Relaxed crystal structures

Zn2TcO4 (C2221), relaxed in r2SCAN:
{"group": "C222_1", "cell": {"a": 8.427, "b": 8.725, "c": 8.332}, "sites": [["Zn", "4a", 0.2264, 0, 0], ["Zn", "4b", 0, 0.7584, 0.25], ["Zn", "8c", 0.131, 0.1153, 0.3768], ["Tc", "8c", 0.1074, 0.3755, 0.1373], ["O", "8c", 0.1103, 0.1474, 0.1305], ["O", "8c", 0.1144, 0.391, 0.89], ["O", "8c", 0.1323, 0.3677, 0.3753], ["O", "8c", 0.1528, 0.1182, 0.6253]]}

ZnGaMoO4 (P4322), relaxed in r2SCAN:
{"group": "P4_322", "cell": {"a": 6.124, "c": 8.044}, "sites": [["Ga", "4a", 0, 0.2588, 0], ["Zn", "4c", 0.2262, 0.2262, 0.625], ["Mo", "4b", 0.5, 0.2847, 0], ["O", "8d", 0.0446, 0.2449, 0.2433], ["O", "8d", 0.2295, 0.4924, -0.009]]}

Zn2Ga3MoO8 (P4322), relaxed in r2SCAN:
{"group": "P4_322", "cell": {"a": 8.487, "c": 8.228}, "sites": [["Mo", "4c", 0.1111, 0.1111, 0.625], ["Ga", "4c", 0.622, 0.622, 0.625], ["Ga", "8d", 0.869, 0.6232, 0.8759], ["Zn", "4a", 0, 0.2701, 0], ["Zn", "4b", 0.5, 0.7537, 0], ["O", "8d", 0.8936, 0.6371, 0.1149], ["O", "8d", 0.3919, 0.1432, 0.1146], ["O", "8d", 0.8662, 0.8575, 0.8717], ["O", "8d", 0.3876, 0.3665, 0.884]]}

Zn2Ga3MoO8 (P2221), relaxed in r2SCAN:
{"group": "P222_1", "cell": {"a": 8.411, "b": 8.543, "c": 8.257}, "sites": [["Mo", "4e", 0.1071, 0.117, 0.364], ["Ga", "4e", 0.6211, 0.6236, 0.3755], ["Ga", "4e", 0.8684, 0.6197, 0.6251], ["Ga", "4e", 0.6259, 0.8705, 0.1233], ["Zn", "2c", 0, 0.7357, 0.25], ["Zn", "2a", 0.2731, 0, 0], ["Zn", "2d", 0.5, 0.2464, 0.25], ["Zn", "2b", 0.7524, 0.5, 0], ["O", "4e", 0.8928, 0.6346, 0.8628], ["O", "4e", 0.6376, 0.8933, 0.8836], ["O", "4e", 0.3918, 0.1432, 0.8637], ["O", "4e", 0.1422, 0.3908, 0.8852], ["O", "4e", 0.8627, 0.8533, 0.6165], ["O", "4e", 0.8616, 0.8728, 0.1218], ["O", "4e", 0.3855, 0.3643, 0.6345], ["O", "4e", 0.3683, 0.3898, 0.1157]]}

Zn2Ga3MoO8 (P4322), relaxed in HSE06:
{"group": "P4_322", "cell": {"a": 8.475, "c": 8.297}, "sites": [["Mo", "4c", 0.1151, 0.1151, 0.625], ["Ga", "4c", 0.6226, 0.6226, 0.625], ["Ga", "8d", 0.87, 0.6222, 0.8754], ["Zn", "4a", 0, 0.2665, 0], ["Zn", "4b", 0.5, 0.752, 0], ["O", "8d", 0.8926, 0.635, 0.1133], ["O", "8d", 0.391, 0.1423, 0.1137], ["O", "8d", 0.8697, 0.8566, 0.8736], ["O", "8d", 0.3881, 0.3658, 0.8853]]}

NaZnFeO3 (Cc), relaxed in r2SCAN:
{"group": "Cc", "cell": {"a": 10.142, "b": 5.848, "c": 5.213, "beta": 90.45}, "sites": [["Fe", "4a", 0, 0.1641, 0.5], ["Zn", "4a", 0.1639, 0.339, 0.0001], ["Na", "4a", 0.8303, 0.3291, -0.0206], ["O", "4a", 0.1343, 0.3513, 0.3721], ["O", "4a", 0.8356, 0.2824, 0.4295], ["O", "4a", 0.0228, 0.1326, 0.8587]]}

KBaZnFeO4 (P-1), relaxed in r2SCAN:
{"group": "P-1", "cell": {"a": 5.579, "b": 11.193, "c": 16.16, "alpha": 89.82, "beta": 89.64, "gamma": 90.58}, "sites": [["Fe", "2i", 0.2629, 0.012, 0.1877], ["Fe", "2i", 0.23, 0.9905, 0.6929], ["Fe", "2i", 0.266, 0.268, 0.0646], ["Fe", "2i", 0.7732, 0.2284, 0.9366], ["Zn", "2i", 0.7284, 0.512, 0.3076], ["Zn", "2i", 0.7607, 0.4807, 0.8142], ["Zn", "2i", 0.2049, 0.7445, 0.5669], ["Zn", "2i", 0.683, 0.7599, 0.4341], ["K", "2i", 0.7685, 0.0056, 0.0606], ["K", "2i", 0.2676, 0.4951, 0.9401], ["K", "2i", 0.7919, 0.2618, 0.1673], ["K", "2i", 0.3099, 0.2515, 0.8276], ["Ba", "2i", 0.7489, 0.9564, 0.5648], ["Ba", "2i", 0.2511, 0.5257, 0.4411], ["Ba", "2i", 0.6926, 0.7017, 0.7001], ["Ba", "2i", 0.1725, 0.7654, 0.3094], ["O", "2i", 0.5463, 0.2967, 0.0054], ["O", "2i", 0.8898, 0.6935, 0.5208], ["O", "2i", 0.3936, 0.8352, 0.4842], ["O", "2i", 0.0449, 0.1919, 0.9963], ["O", "2i", 0.1317, 0.4082, 0.0998], ["O", "2i", 0.373, 0.5951, 0.5958], ["O", "2i", 0.8616, 0.9153, 0.398], ["O", "2i", 0.6421, 0.0837, 0.8987], ["O", "2i", 0.4397, 0.988, 0.2857], ["O", "2i", 0.0477, 0.0402, 0.784], ["O", "2i", 0.5537, 0.4541, 0.2117], ["O", "2i", 0.9222, 0.4915, 0.7029], ["O", "2i", 0.3099, 0.171, 0.159], ["O", "2i", 0.1331, 0.8335, 0.6702], ["O", "2i", 0.5963, 0.6721, 0.3374], ["O", "2i", 0.8321, 0.3158, 0.8412]]}

Ba4Zn3Fe2Ge3O16 (P21), relaxed in r2SCAN:
{"group": "P2_1", "cell": {"a": 18.922, "b": 5.349, "c": 8.496, "beta": 89.96}, "sites": [["Fe", "2a", 0.0434, 0.7361, 0.2794], ["Fe", "2a", 0.9555, 0.232, 0.2845], ["Zn", "2a", 0.21, 0.7578, 0.2901], ["Zn", "2a", 0.4565, 0.2366, 0.2187], ["Zn", "2a", 0.7092, 0.7539, 0.2065], ["Ge", "2a", 0.2905, 0.2626, 0.2062], ["Ge", "2a", 0.5447, 0.735, 0.2193], ["Ge", "2a", 0.7888, 0.2587, 0.2953], ["Ba", "2a", 0.1318, 0.2684, 0.0026], ["Ba", "2a", 0.1189, 0.2276, 0.4955], ["Ba", "2a", 0.3689, 0.7687, 0.4972], ["Ba", "2a", 0.382, 0.7293, 0.0013], ["O", "2a", 0.0358, 0.4018, 0.223], ["O", "2a", 0.9601, 0.9012, 0.2263], ["O", "2a", 0.1239, 0.8847, 0.2019], ["O", "2a", 0.2149, 0.3915, 0.2955], ["O", "2a", 0.2959, 0.9354, 0.2201], ["O", "2a", 0.3686, 0.3928, 0.2844], ["O", "2a", 0.4665, 0.8873, 0.2774], ["O", "2a", 0.5414, 0.4187, 0.276], ["O", "2a", 0.6209, 0.876, 0.2983], ["O", "2a", 0.7142, 0.3885, 0.2037], ["O", "2a", 0.7929, 0.9318, 0.284], ["O", "2a", 0.8685, 0.3841, 0.2162], ["O", "2a", 0.0501, 0.739, 0.4986], ["O", "2a", 0.2203, 0.8647, 0.5111], ["O", "2a", 0.2796, 0.3644, 0.0113], ["O", "2a", 0.4477, 0.2471, 0.9864]]}

Ba4Zn3Fe2Si3O16 (P21), relaxed in r2SCAN:
{"group": "P2_1", "cell": {"a": 18.653, "b": 5.262, "c": 8.422, "beta": 90.03}, "sites": [["Fe", "2a", 0.0432, 0.7361, 0.2767], ["Fe", "2a", 0.953, 0.234, 0.2845], ["Zn", "2a", 0.2134, 0.7579, 0.2916], ["Zn", "2a", 0.4576, 0.2441, 0.2124], ["Zn", "2a", 0.7072, 0.7568, 0.205], ["Si", "2a", 0.2934, 0.2648, 0.2063], ["Si", "2a", 0.5435, 0.7432, 0.2157], ["Si", "2a", 0.7871, 0.2622, 0.2974], ["Ba", "2a", 0.1356, 0.2704, 0.0027], ["Ba", "2a", 0.1223, 0.2329, 0.4958], ["Ba", "2a", 0.3723, 0.7697, 0.4984], ["Ba", "2a", 0.382, 0.7381, 0.0009], ["O", "2a", 0.0356, 0.3968, 0.2205], ["O", "2a", 0.9576, 0.8982, 0.2259], ["O", "2a", 0.1261, 0.8763, 0.1974], ["O", "2a", 0.2225, 0.3859, 0.2923], ["O", "2a", 0.2978, 0.9562, 0.2266], ["O", "2a", 0.3669, 0.3916, 0.2783], ["O", "2a", 0.4714, 0.8929, 0.2753], ["O", "2a", 0.5401, 0.4464, 0.2733], ["O", "2a", 0.6157, 0.8772, 0.288], ["O", "2a", 0.7176, 0.387, 0.209], ["O", "2a", 0.7892, 0.9535, 0.2796], ["O", "2a", 0.8623, 0.3814, 0.224], ["O", "2a", 0.0503, 0.7414, 0.497], ["O", "2a", 0.2195, 0.8469, 0.5178], ["O", "2a", 0.2853, 0.344, 0.0201], ["O", "2a", 0.4527, 0.2511, 0.9775]]}

Ba4Zn3Fe2Si3O16 (P1), relaxed in r2SCAN:
{"group": "P1", "cell": {"a": 18.72, "b": 5.274, "c": 8.421, "alpha": 89.87, "beta": 90.13, "gamma": 90.21}, "sites": [["Fe", "1a", 0.0434, 0.735, 0.2793], ["Fe", "1a", 0.046, 0.7327, 0.7176], ["Fe", "1a", 0.9542, 0.236, 0.2816], ["Fe", "1a", 0.957, 0.236, 0.7227], ["Si", "1a", 0.2081, 0.7555, 0.3047], ["Si", "1a", 0.2115, 0.7531, 0.6866], ["Si", "1a", 0.4577, 0.2414, 0.7877], ["Si", "1a", 0.7077, 0.7639, 0.7924], ["Si", "1a", 0.5479, 0.737, 0.213], ["Si", "1a", 0.789, 0.2604, 0.2947], ["Zn", "1a", 0.4597, 0.2413, 0.2169], ["Zn", "1a", 0.2938, 0.255, 0.7845], ["Zn", "1a", 0.2917, 0.2608, 0.2145], ["Zn", "1a", 0.7863, 0.2554, 0.707], ["Zn", "1a", 0.543, 0.7405, 0.7898], ["Zn", "1a", 0.7086, 0.7563, 0.2022], ["Ba", "1a", 0.1427, 0.2678, -0.0016], ["Ba", "1a", 0.1139, 0.2394, 0.4983], ["Ba", "1a", 0.3815, 0.7573, 0.4938], ["Ba", "1a", 0.3742, 0.7159, 0.0053], ["Ba", "1a", 0.8637, 0.7661, 0.9958], ["Ba", "1a", 0.8766, 0.7317, 0.504], ["Ba", "1a", 0.6274, 0.2664, 0.5018], ["Ba", "1a", 0.6182, 0.2357, 0.9987], ["O", "1a", 0.0359, 0.4038, 0.2163], ["O", "1a", 0.0421, 0.3989, 0.7772], ["O", "1a", 0.1348, 0.882, 0.2277], ["O", "1a", 0.2031, 0.4509, 0.2928], ["O", "1a", 0.2788, 0.885, 0.2321], ["O", "1a", 0.3767, 0.3857, 0.3033], ["O", "1a", 0.4759, 0.8843, 0.2692], ["O", "1a", 0.4613, 0.9441, 0.733], ["O", "1a", 0.3865, 0.3765, 0.7134], ["O", "1a", 0.2829, 0.8841, 0.7558], ["O", "1a", 0.2102, 0.4473, 0.6938], ["O", "1a", 0.1388, 0.873, 0.7681], ["O", "1a", 0.0457, 0.7342, 0.4981], ["O", "1a", 0.2073, 0.8381, 0.4958], ["O", "1a", 0.2754, 0.3538, 0.9973], ["O", "1a", 0.4542, 0.2574, 0.9803], ["O", "1a", 0.9651, 0.899, 0.7815], ["O", "1a", 0.9622, 0.9041, 0.2187], ["O", "1a", 0.8746, 0.3785, 0.7965], ["O", "1a", 0.7786, 0.8847, 0.705], ["O", "1a", 0.7042, 0.4557, 0.7726], ["O", "1a", 0.6344, 0.8877, 0.7208], ["O", "1a", 0.5299, 0.3895, 0.7252], ["O", "1a", 0.5462, 0.44, 0.269], ["O", "1a", 0.6192, 0.8743, 0.2896], ["O", "1a", 0.7212, 0.3875, 0.2042], ["O", "1a", 0.7922, 0.9528, 0.2758], ["O", "1a", 0.8648, 0.3816, 0.2233], ["O", "1a", 0.9534, 0.2378, 0.5007], ["O", "1a", 0.7832, 0.3428, 0.4797], ["O", "1a", 0.7183, 0.8451, 0.9776], ["O", "1a", 0.5556, 0.7475, 0.0208]]}

Ba4Zn3Fe2Si3O16 (P1), relaxed in HSE06:
{"group": "P1", "cell": {"a": 18.732, "b": 5.308, "c": 8.443, "alpha": 90.01, "beta": 90.12, "gamma": 90.16}, "sites": [["Fe", "1a", 0.0434, 0.735, 0.2793], ["Fe", "1a", 0.0459, 0.7333, 0.7161], ["Fe", "1a", 0.9539, 0.2349, 0.2817], ["Fe", "1a", 0.9567, 0.2369, 0.7214], ["Si", "1a", 0.2077, 0.757, 0.3047], ["Si", "1a", 0.2112, 0.7536, 0.6846], ["Si", "1a", 0.458, 0.241, 0.7865], ["Si", "1a", 0.7079, 0.7668, 0.7921], ["Si", "1a", 0.5482, 0.738, 0.2126], ["Si", "1a", 0.7887, 0.262, 0.2938], ["Zn", "1a", 0.4604, 0.2409, 0.2143], ["Zn", "1a", 0.293, 0.2527, 0.7828], ["Zn", "1a", 0.2908, 0.2597, 0.2134], ["Zn", "1a", 0.7858, 0.2583, 0.7055], ["Zn", "1a", 0.5431, 0.7405, 0.791], ["Zn", "1a", 0.7089, 0.7575, 0.2008], ["Ba", "1a", 0.1416, 0.2673, -0.0022], ["Ba", "1a", 0.1147, 0.2419, 0.4973], ["Ba", "1a", 0.3837, 0.7453, 0.4938], ["Ba", "1a", 0.372, 0.7056, 0.0061], ["Ba", "1a", 0.8645, 0.7612, 0.9946], ["Ba", "1a", 0.8744, 0.7312, 0.503], ["Ba", "1a", 0.6263, 0.2622, 0.5016], ["Ba", "1a", 0.6192, 0.2362, 0.9979], ["O", "1a", 0.0355, 0.4046, 0.2167], ["O", "1a", 0.0422, 0.4007, 0.7753], ["O", "1a", 0.1346, 0.8812, 0.2268], ["O", "1a", 0.203, 0.4545, 0.2924], ["O", "1a", 0.2785, 0.8865, 0.2338], ["O", "1a", 0.3767, 0.3925, 0.2942], ["O", "1a", 0.4764, 0.886, 0.2685], ["O", "1a", 0.4621, 0.9462, 0.7312], ["O", "1a", 0.3863, 0.3735, 0.7135], ["O", "1a", 0.2826, 0.8837, 0.7528], ["O", "1a", 0.2103, 0.4501, 0.6909], ["O", "1a", 0.1386, 0.8716, 0.7673], ["O", "1a", 0.0461, 0.7365, 0.4974], ["O", "1a", 0.2061, 0.8394, 0.495], ["O", "1a", 0.2737, 0.3498, 0.9957], ["O", "1a", 0.4551, 0.2594, 0.9782], ["O", "1a", 0.9655, 0.9014, 0.7815], ["O", "1a", 0.9626, 0.9051, 0.2167], ["O", "1a", 0.8747, 0.3821, 0.7938], ["O", "1a", 0.7782, 0.8883, 0.7042], ["O", "1a", 0.7039, 0.4609, 0.7714], ["O", "1a", 0.6345, 0.8915, 0.723], ["O", "1a", 0.5294, 0.3916, 0.7233], ["O", "1a", 0.5462, 0.4434, 0.2692], ["O", "1a", 0.6193, 0.8749, 0.2891], ["O", "1a", 0.7216, 0.3896, 0.2024], ["O", "1a", 0.7921, 0.9564, 0.2755], ["O", "1a", 0.8648, 0.3814, 0.2239], ["O", "1a", 0.9531, 0.2381, 0.4998], ["O", "1a", 0.7821, 0.3448, 0.478], ["O", "1a", 0.7195, 0.8462, 0.9768], ["O", "1a", 0.5566, 0.7473, 0.0214]]}

Ba4Zn3Fe2Si3O16 (P1), relaxed in r2SCAN:
{"group": "P1", "cell": {"a": 5.283, "b": 5.263, "c": 17.692, "alpha": 90.92, "beta": 89.73, "gamma": 119.94}, "sites": [["Fe", "1a", 0.3333, 0.6667, 0.028], ["Fe", "1a", 0.672, 0.3552, 0.9743], ["Si", "1a", 0.3796, 0.7213, 0.2225], ["Zn", "1a", 0.6968, 0.3899, 0.2708], ["Si", "1a", 0.7147, 0.3773, 0.4684], ["Zn", "1a", 0.3859, 0.7289, 0.5185], ["Si", "1a", 0.3619, 0.7092, 0.7171], ["Zn", "1a", 0.7069, 0.3798, 0.7696], ["Ba", "1a", 0.0127, 0.054, 0.1234], ["Ba", "1a", 0.0526, 0.0737, 0.3721], ["Ba", "1a", 0.041, 0.0495, 0.6188], ["Ba", "1a", 0.0035, 0.0426, 0.8637], ["O", "1a", 0.6357, -0.0107, 0.9862], ["O", "1a", -0.0325, 0.6203, 0.0378], ["O", "1a", 0.3102, 0.3235, -0.0068], ["O", "1a", 0.3687, 1.0242, 0.2322], ["O", "1a", 0.0762, 0.4373, 0.2487], ["O", "1a", 0.6604, 0.7398, 0.2657], ["O", "1a", 0.7421, 0.1042, 0.5022], ["O", "1a", 1.0219, 0.6859, 0.4802], ["O", "1a", 0.4384, 0.392, 0.505], ["O", "1a", 0.3692, 0.987, 0.7614], ["O", "1a", 0.0761, 0.3975, 0.7402], ["O", "1a", 0.6625, 0.6995, 0.7318], ["O", "1a", 0.432, 0.6732, 0.1329], ["O", "1a", 0.6512, 0.3054, 0.3784], ["O", "1a", 0.3368, 0.7522, 0.627], ["O", "1a", 0.7831, 0.4644, 0.8767]]}

Ba4Zn3Fe2Si3O16 (P21), relaxed in r2SCAN:
{"group": "P2_1", "cell": {"a": 18.091, "b": 5.377, "c": 8.635, "beta": 90.13}, "sites": [["Fe", "2a", 0.0397, 0.7361, 0.2831], ["Fe", "2a", 0.9503, 0.2337, 0.2897], ["Zn", "2a", 0.2139, 0.7441, 0.1778], ["Zn", "2a", 0.4531, 0.2536, 0.2028], ["Zn", "2a", 0.7072, 0.7378, 0.3266], ["Si", "2a", 0.2882, 0.242, 0.2824], ["Si", "2a", 0.54, 0.7516, 0.213], ["Si", "2a", 0.7824, 0.2293, 0.2158], ["Ba", "2a", 0.1313, 0.2371, 0.0038], ["Ba", "2a", 0.1231, 0.2324, 0.4858], ["Ba", "2a", 0.379, 0.7434, 0.4984], ["Ba", "2a", 0.3802, 0.7474, -0.011], ["O", "2a", 0.031, 0.4098, 0.2157], ["O", "2a", 0.9535, 0.9065, 0.229], ["O", "2a", 0.1224, 0.908, 0.2239], ["O", "2a", 0.214, 0.4139, 0.2657], ["O", "2a", 0.2874, 1.0079, 0.1623], ["O", "2a", 0.3608, 0.4183, 0.2526], ["O", "2a", 0.4661, 0.9087, 0.2647], ["O", "2a", 0.5338, 0.4664, 0.2794], ["O", "2a", 0.6128, 0.895, 0.2804], ["O", "2a", 0.7104, 0.4069, 0.2413], ["O", "2a", 0.7825, 0.9921, 0.3328], ["O", "2a", 0.8581, 0.3962, 0.2425], ["O", "2a", 0.0449, 0.7284, 0.4977], ["O", "2a", 0.2211, 0.6243, 0.9605], ["O", "2a", 0.2888, 0.1254, 0.4565], ["O", "2a", 0.4547, 0.2428, 0.975]]}
